Relaxed structures: amorphous Co74B15Ti11

A learned potential made each cell by melting and quenching, and DFT then relaxed it at 0 K.

A cell of the glass, with its volume free (B15Co73Ti11), relaxed in r2SCAN:
99
Lattice="10.1426 0 0 0 10.1426 0 0 0 10.1426" pbc="T T T"
Co 0.039 4.011 0.086
Co 3.391 9.043 0.069
Co 0.913 7.69 0.342
B 1.544 9.67 0.625
Ti 7.765 4.81 0.842
Co 3.093 6.516 0.782
Ti 6.448 1.666 0.943
Ti 4.895 4.437 0.877
B 1.063 5.712 0.981
Co 5.891 6.711 1.03
Ti 8.154 8.053 1.045
Co 3.976 2.127 1.135
B 4.716 0.138 1.17
Co 2.404 4.108 1.332
Co 8.506 0.42 1.539
Ti 0.842 1.884 1.469
Co 8.658 2.753 1.92
Co 2.807 0.263 2.008
Co 4.497 8.426 2.149
Co 9.802 6.751 2.22
Co 0.396 9.469 2.247
Co 0.077 4.435 2.384
Co 2.18 8.091 2.358
Co 6.523 9.541 2.468
B 6.212 5.36 2.557
Co 6.587 3.346 2.85
Co 4.298 6.087 2.823
B 2.965 2.112 2.882
Co 1.923 5.835 2.971
B 9.532 1.014 3.189
Co 4.348 3.634 3.225
Co 6.686 7.253 3.287
Co 8.184 4.948 3.416
Ti 5.107 1.151 3.452
Co 8.83 8.959 3.592
Co 7.569 1.248 3.675
Co 1.817 3.57 3.69
Co 1.289 1.263 3.826
Co 9.356 2.945 4.22
Co 3.192 9.917 4.18
Co 0.57 7.248 4.284
B 4.959 6.908 4.465
Co 2.986 7.531 4.502
Co 5.128 8.807 4.487
Co 5.92 5.212 4.594
Co 8.467 6.841 4.72
Co 3.331 5.107 4.804
Co 1.031 9.32 4.852
Co 3.415 2.276 5.046
Co 0.465 4.907 4.952
Co 7.214 9.346 5.075
Co 6.768 3.088 5.205
Co 9.354 0.726 5.254
B 4.765 3.8 5.492
B 2.292 0.731 5.657
Co 1.052 2.589 5.872
Co 8.276 4.748 5.865
Co 6.537 7.255 6.004
B 9.982 6.442 6.111
Co 7.139 1.114 6.233
Co 9.373 8.556 6.249
Co 1.869 6.413 6.3
Ti 4.809 0.15 6.424
Ti 4.291 6.695 6.612
Co 2.716 8.943 6.568
Co 9.015 2.665 6.714
Co 0.811 0.358 6.96
Ti 2.81 4.099 6.98
Co 6.049 4.814 7.034
Co 5.064 2.537 7.073
Co 8.404 6.572 7.339
Co 2.898 1.491 7.404
B 7.073 2.917 7.422
Co 0.17 4.687 7.428
Co 7.095 8.972 7.554
Co 8.852 0.429 7.72
Co 0.538 7.109 7.967
Co 4.811 8.52 8.16
Co 0.732 2.45 8.344
B 3.246 9.803 8.32
Co 8.15 4.434 8.425
Co 6.635 1.076 8.494
Co 2.784 7.299 8.575
Co 1.327 9.151 8.664
Co 8.963 8.438 8.831
Co 4.446 5.587 8.884
Ti 6.651 6.656 8.926
Co 3.643 3.16 9.113
Co 6.064 3.48 9.139
Co 4.559 0.919 9.236
Co 1.891 5.177 9.16
Ti 8.618 2.264 9.469
Co 2.239 1.092 9.707
Co 9.412 6.149 9.665
B 7.84 10.093 9.697
B 1.844 3.091 9.879
B 4.596 7.461 9.886
Co 9.941 0.129 9.963
Co 6.068 9.111 10.138

A cell of the glass, with its volume free (B15Co75Ti11), relaxed in r2SCAN:
101
Lattice="10.2232 0 0 0 10.2232 0 0 0 10.2232" pbc="T T T"
Co 4.54 1.564 0.281
Co 4.919 6.066 0.307
B 4.793 8.109 0.279
B 0.707 0.417 0.377
Co 1.938 2.408 0.381
Co 5.729 3.808 0.412
Co 2.641 7.682 0.384
Co 6.36 9.779 0.512
B 7.675 3.773 0.766
Co 9.482 5.012 1.065
B 3.903 3.464 1.177
Co 2.872 5.307 1.172
Co 6.527 7.53 1.344
Co 0.426 8.92 1.4
Co 4.003 9.534 1.364
Co 7.196 1.814 1.662
Co 8.911 7.149 1.73
Co 9.859 1.246 1.764
B 0.652 3.184 1.803
Co 1.059 6.552 1.793
B 5.581 0.585 2.039
Co 2.056 0.622 2.125
Co 7.12 5.266 2.135
Co 4.111 7.233 2.223
Ti 8.159 9.579 2.275
Co 8.872 3.304 2.516
Co 2.549 3.438 2.583
Co 4.814 4.895 2.588
Co 4.842 2.428 2.668
B 5.84 6.624 3.145
Co 0.558 4.624 3.213
Co 5.732 8.807 3.317
Co 4.065 0.304 3.401
Ti 2.291 8.458 3.434
Co 0.821 2.071 3.6
Co 2.465 5.713 3.646
Co 7.657 7.389 3.613
Co 0.189 9.932 3.636
B 2.996 1.998 3.772
Co 10.201 7.365 3.81
Co 6.455 0.803 3.891
Co 8.687 1.356 3.859
Ti 6.8 3.288 3.938
Co 8.709 5.274 3.867
Co 4.318 4.008 4.632
Co 4.384 6.566 4.584
Co 6.491 5.505 4.813
Co 2.226 0.485 4.925
Co 8.209 9.403 4.935
Co 9.612 3.247 4.989
Co 4.166 8.844 5.044
Co 2.033 3.366 5.131
Ti 4.546 1.706 5.489
Co 6.398 7.785 5.602
Co 0.024 1.134 5.706
B 3.022 5.207 5.725
Ti 0.534 5.415 5.667
Co 8.612 6.784 5.676
Co 2.203 7.127 5.706
Ti 0.192 8.726 5.991
B 2.441 9.031 6.019
Co 6.145 10.026 6.015
B 4.863 5.339 6.211
Ti 7.557 1.66 6.254
Co 8.271 4.443 6.27
Co 6.064 3.718 6.517
Co 3.793 3.573 7.038
Co 4.429 7.219 7.005
Co 3.896 9.94 7.052
Co 1.597 0.201 7.236
Co 6.963 6.092 7.309
Co 8.078 8.34 7.3
B 5.625 8.742 7.439
Co 9.154 0.268 7.617
Co 9.246 2.677 7.564
Ti 1.376 3.235 7.607
Co 2.458 5.56 7.644
Co 0.196 6.923 7.574
Co 5.407 1.524 7.722
Ti 2.356 8.021 8.188
Co 5.038 5.321 8.344
Co 3.144 1.656 8.437
Co 9.339 5.014 8.405
Co 6.972 9.979 8.371
B 8.513 6.871 8.524
B 5.169 3.248 8.649
Co 7.281 3.893 8.582
Co 0.627 1.302 8.884
Co 6.136 7.637 9.045
Co 0.285 9.082 9.023
Co 4.67 9.721 9.153
B 3.225 6.021 9.398
Ti 7.021 1.831 9.507
Co 3.419 3.899 9.466
Co 1.254 5.108 9.675
Co 10.128 6.966 9.943
Co 2.437 10.083 9.884
Ti 9.643 3 10.016
Co 7.49 5.796 10.01
Co 8.223 8.334 9.969
Co 8.834 0.32 10.1

A cell of the glass, with its volume free (B15Co73Ti11), relaxed in r2SCAN:
99
Lattice="10.1727 0 0 0 10.1727 0 0 0 10.1727" pbc="T T T"
Ti 2.242 2.069 0.066
Co 8.047 5.517 0.099
Co 3.812 10.02 0.106
Co 7.987 10.136 0.078
B 9.718 6.907 0.246
Co 0.966 5.539 0.317
B 9.767 8.703 0.265
Co 1.246 9.835 0.274
Co 9.83 1.578 0.373
Co 4.569 3.18 0.635
Co 5.477 6.703 0.706
B 3.976 8.049 0.686
Co 5.855 0.889 0.856
Co 7.92 7.984 1.119
B 4.473 5.064 1.372
B 8.073 1.41 1.52
Co 8.537 3.498 1.606
Co 2.674 4.198 1.641
Co 6.381 4.634 1.625
Co 0.652 3.397 1.731
Co 0.685 7.764 1.719
Co 2.841 6.683 1.816
Co 9.59 9.905 1.923
Co 2.788 9.072 1.989
Co 9.372 5.931 2.073
Co 1.472 0.946 2.216
B 1.112 5.48 2.345
Ti 3.992 1.454 2.455
Co 6.56 2.406 2.728
Co 6.951 6.727 2.686
Ti 5.222 8.704 2.668
Co 7.383 10.159 2.833
B 8.003 4.899 2.933
Co 9.535 1.929 3.07
Co 4.497 3.757 3.079
Co 4.718 6.126 3.059
Co 8.88 8.154 3.303
Co 1.99 2.661 3.706
B 8.195 3.381 3.75
Co 2.423 5.051 3.81
Co 1.071 8.951 3.782
Co 10.148 4.348 4.048
Co 0.621 6.702 4.023
Co 6.458 4.696 4.12
Co 5.595 0.649 4.185
B 1.062 0.903 4.239
Co 3.143 7.585 4.221
Co 2.979 10.166 4.159
Co 9.346 0.011 4.387
Co 8.361 6.278 4.486
B 3.63 3.271 4.807
Co 7.712 1.85 4.944
Co 5.939 7.001 4.853
Co 7.266 9.024 5.104
Co 5.56 2.859 5.165
Co 4.22 5.247 5.216
Co 10.165 2.242 5.396
Co 4.698 9.124 5.406
Co 8.228 4.141 5.697
B 9.756 5.797 5.826
Co 2.04 3.721 5.868
Ti 9.808 8.208 5.933
B 4.093 7.191 5.962
Co 1.122 0.119 6.11
Ti 3.608 1.27 6.167
Ti 1.906 6.196 6.195
Co 8.766 0.484 6.503
Co 6.239 0.704 6.528
Co 6.124 5.19 6.604
Co 7.867 6.815 6.702
Co 2.689 8.654 6.673
Co 0.092 4.146 6.924
Co 4.244 3.691 7.043
Co 5.748 7.845 7.014
B 8.762 2.737 7.056
Co 6.548 2.834 7.306
Co 4.072 6.013 7.609
Co 0.341 1.777 7.76
Co 2.315 2.656 7.932
Co 7.355 9.301 7.85
Co 4.744 9.796 7.914
Co 7.958 4.586 8.086
Ti 9.915 6.168 8.152
Co 2.012 4.889 8.301
Co 2.447 0.219 8.353
Ti 10.074 9.765 8.447
Co 8.189 1.477 8.493
Co 4.64 1.885 8.757
Co 6.582 6.684 8.782
Co 4.195 7.812 8.917
B 6.308 0.614 8.968
B 3.685 3.749 9.041
Co 5.623 4.572 9.031
Co 8.605 7.861 9.022
Ti 9.907 3.642 9.404
Ti 1.88 7.678 9.477
Co 3.478 5.582 9.93
Co 5.992 8.877 9.978
Ti 7.011 2.814 10.085

A cell of the glass, with its volume free (B15Co75Ti11), relaxed in r2SCAN:
101
Lattice="10.2436 0 0 0 10.2436 0 0 0 10.2436" pbc="T T T"
Co 5.099 6.524 0.435
Ti 3.027 4.753 0.492
Co 5.388 0.247 0.656
Co 8.969 9.526 0.661
Co 2.937 0.644 0.82
Co 8.608 7.048 0.82
Co 6.648 8.354 0.851
B 5.853 4.632 0.966
Co 8.653 4.662 1.027
Co 3.779 8.672 1.016
B 2.284 2.617 1.138
Ti 4.56 2.56 1.222
Co 0.616 1.444 1.438
Co 7.577 1.057 1.464
Co 1.236 9.43 1.604
B 3.558 6.725 1.737
Co 1.561 6.962 1.763
B 9.959 8.113 1.829
Ti 0.696 4.302 2.092
Co 6.974 5.924 2.276
Co 8.933 2.68 2.394
B 5.923 1.364 2.494
Co 6.633 3.409 2.543
Co 4.676 5.119 2.474
B 2.737 5.457 2.703
Co 5.172 7.705 2.682
Co 9.649 6.253 2.839
Co 2.937 3.464 2.88
Co 8.085 8.008 2.892
Co 4.42 10.188 2.86
Ti 9.352 0.082 3.045
Co 2.469 1.145 3.007
Co 6.59 9.66 2.954
B 8.369 4.532 3.103
Co 2.702 8.609 3.267
Co 0.613 2.291 3.664
Co 0.327 8.3 3.779
Co 7.311 1.35 3.992
Co 1.752 6.35 4.192
Ti 4.945 2.41 4.33
B 1.719 4.082 4.291
Co 10.036 4.482 4.385
Co 5.892 4.966 4.468
Co 6.443 7.444 4.637
Co 0.996 0.242 4.729
Co 3.586 4.968 4.7
Co 8.1 5.802 4.69
B 8.835 7.707 4.714
Co 7.967 3.324 4.828
Co 4.11 7.723 4.895
Co 3.312 0.032 4.961
Co 7.846 9.396 4.951
Co 2.645 2.477 5.193
Co 5.566 9.91 5.38
Co 10.223 6.519 5.547
Co 1.851 8.37 5.613
Co 0.398 2.712 5.869
B 6.327 3.622 5.902
Ti 9.006 1.053 5.95
B 4.759 6.161 6.033
Co 1.558 4.703 6.198
Co 9.892 8.911 6.26
Co 6.393 1.677 6.435
Co 9.096 4.47 6.627
Co 8.138 7.396 6.598
Co 6.589 5.611 6.666
Co 2.82 6.573 6.739
Co 4.032 1.324 6.867
Ti 4.272 3.951 6.95
Co 5.812 7.925 6.854
Co 3.743 8.964 7.027
Ti 1.707 0.581 7.052
B 2.167 2.889 7.224
Co 7.392 9.644 7.284
B 5.445 10.168 7.577
Co 6.864 3.697 7.856
Ti 0.252 6.529 7.85
B 8.183 5.79 7.962
Co 1.474 8.656 7.956
Co 8.102 1.782 8.082
Co 0.231 2.357 8.082
Co 4.755 6.259 8.257
Co 9.537 9.959 8.38
Co 2.171 4.687 8.468
Co 5.371 1.806 8.798
Co 8.045 7.911 8.908
Co 9.059 4.059 8.975
Co 3.655 10.2 8.992
Co 2.923 2.357 9.128
Co 5.398 8.554 9.129
Co 4.926 4.153 9.401
Co 7.231 0.096 9.491
B 8.929 6.001 9.484
Ti 2.763 7.278 9.458
Co 1.181 0.256 9.601
Co 6.938 5.544 9.576
Co 0.374 8.149 9.973
Co 9.31 1.614 10.067
Co 0.831 3.316 10.12
Ti 7.143 2.924 10.231
Co 0.539 5.694 10.182
